Relaxed structures: P63/mmc C(0001) on R-3m BaNiF6(11-20)

18 cells of C(0001) on 3 of BaNiF6(11-20), with [5-4-10] along [1-102]; the film is strained by −3.1% and −4.8% in the plane and −2.1% along its normal. The learned potential PET-MAD placed the film on the substrate, for up to three pairs of terminations. DFT then relaxed up to 6 Å on each side of the interface, with the rest of the substrate held and the rest of the film rigid, and the same atoms of each slab alone.

The strained slab of P63/mmc C(0001) alone (C144), relaxed in r2SCAN+rVV10:
144
Lattice="-1.4422 6.0555 0 -12.8886 -6.0555 0 0 0 25.6" pbc="T T F"
C -11.955 -4.577 7.491
C -11.124 -3.455 7.478
C -11.695 -2.212 7.465
C -11.437 0.148 7.536
C -12.826 0.236 7.471
C -13.083 -2.122 7.561
C -10.867 -1.095 7.582
C -13.652 -0.879 7.612
C -9.752 -3.552 7.696
C -0.435 1.579 7.735
C -10.628 1.26 7.769
C -1 2.823 7.812
C -9.521 -1.2 7.925
C -8.964 -2.446 8.015
C -2.105 5.282 7.974
C -1.217 0.473 8.066
C -9.307 1.153 8.195
C -2.317 2.93 8.249
C -8.754 -0.095 8.293
C -2.871 4.178 8.346
C -7.655 -2.552 8.478
C -2.525 0.581 8.53
C -3.084 1.827 8.621
C -8.543 2.256 8.571
C -7.44 -0.203 8.739
C -6.876 -1.447 8.819
C -4.187 4.289 8.784
C -3.31 -0.523 8.859
C -7.207 2.152 8.948
C -6.639 0.908 9.003
C -4.425 1.933 8.98
C -4.994 3.177 9.029
C -5.511 -1.546 9.078
C -4.681 -0.425 9.09
C -5.253 0.817 9.106
C -6.383 3.267 9.098
C -11.419 -4.742 10.926
C -11.991 -3.502 10.942
C -11.73 -1.142 10.938
C -11.161 -2.385 10.96
C -13.115 -1.048 11.005
C -11.479 1.217 11.04
C -10.913 -0.026 11.1
C -13.68 0.195 11.055
C -13.356 -3.406 11.181
C -9.802 -2.485 11.236
C -9.243 -3.73 11.319
C -1.025 3.896 11.256
C -0.684 0.3 11.42
C -9.585 -0.133 11.486
C -1.243 1.544 11.51
C -9.029 -1.38 11.578
C -2.34 4.007 11.687
C -8.818 0.97 11.846
C -9.372 2.217 11.753
C -2.895 5.254 11.778
C -2.555 1.656 11.947
C -7.714 -1.491 12.007
C -3.112 2.901 12.027
C -7.153 -2.734 12.086
C -2.781 -0.698 12.166
C -3.344 0.546 12.228
C -7.485 0.863 12.215
C -6.919 -0.38 12.27
C -4.463 3.001 12.327
C -4.975 -1.717 12.445
C -5.544 -0.474 12.433
C -4.716 0.643 12.422
C -5.287 1.885 12.437
C -6.671 1.977 12.394
C -7.238 3.219 12.36
C -5.033 4.243 12.367
C -11.477 -4.709 15.498
C -12.833 -4.602 15.498
C -9.329 -3.7 15.498
C -10.685 -3.593 15.498
C -13.39 -3.364 15.498
C -7.181 -2.691 15.498
C -8.537 -2.583 15.498
C -11.242 -2.354 15.498
C -12.598 -2.247 15.498
C -5.033 -1.681 15.498
C -6.389 -1.574 15.498
C -9.094 -1.345 15.498
C -10.45 -1.238 15.498
C -13.155 -1.009 15.498
C -2.885 -0.672 15.498
C -4.241 -0.565 15.498
C -6.946 -0.336 15.498
C -8.302 -0.228 15.498
C -11.007 0.001 15.498
C -12.363 0.108 15.498
C -0.737 0.337 15.498
C -2.093 0.444 15.498
C -4.798 0.673 15.498
C -6.154 0.781 15.498
C -8.859 1.01 15.498
C -10.215 1.117 15.498
C -2.65 1.683 15.498
C -4.006 1.79 15.498
C -6.711 2.019 15.498
C -8.066 2.127 15.498
C -1.857 2.799 15.498
C -4.563 3.028 15.498
C -5.918 3.136 15.498
C -2.414 4.038 15.498
C -3.77 4.145 15.498
C -1.622 5.154 15.498
C -11.502 -4.697 19.055
C -9.354 -3.688 19.055
C -12.059 -3.458 19.055
C -13.415 -3.352 19.055
C -7.205 -2.679 19.055
C -9.91 -2.449 19.055
C -11.267 -2.342 19.055
C -5.057 -1.67 19.055
C -7.762 -1.44 19.055
C -9.118 -1.333 19.055
C -11.823 -1.103 19.055
C -13.179 -0.997 19.055
C -2.909 -0.66 19.055
C -5.614 -0.431 19.055
C -6.97 -0.324 19.055
C -9.675 -0.094 19.055
C -11.031 0.012 19.055
C -13.736 0.242 19.055
C -0.761 0.349 19.055
C -3.466 0.579 19.055
C -4.822 0.685 19.055
C -7.527 0.915 19.055
C -8.883 1.022 19.055
C -11.588 1.251 19.055
C -1.318 1.588 19.055
C -2.674 1.695 19.055
C -5.379 1.924 19.055
C -6.735 2.031 19.055
C -9.44 2.261 19.055
C -3.231 2.933 19.055
C -4.587 3.04 19.055
C -7.292 3.27 19.055
C -1.083 3.943 19.055
C -2.439 4.05 19.055
C -5.144 4.279 19.055
C -2.995 5.288 19.055
